Relaxed crystal structures

Ga2GeO5 (C2/c), relaxed in r2SCAN:
{"group": "C2/c", "cell": {"a": 12.422, "b": 4.78, "c": 5.215, "beta": 101.39}, "sites": [["Ge", "4d", 0.25, 0.25, 0.5], ["Ga", "8f", 0.0699, 0.2558, 0.0584], ["O", "8f", 0.1004, 0.1, 0.4228], ["O", "8f", 0.207, 0.5673, 0.6762], ["O", "4e", 0, 0.5578, 0.25]]}
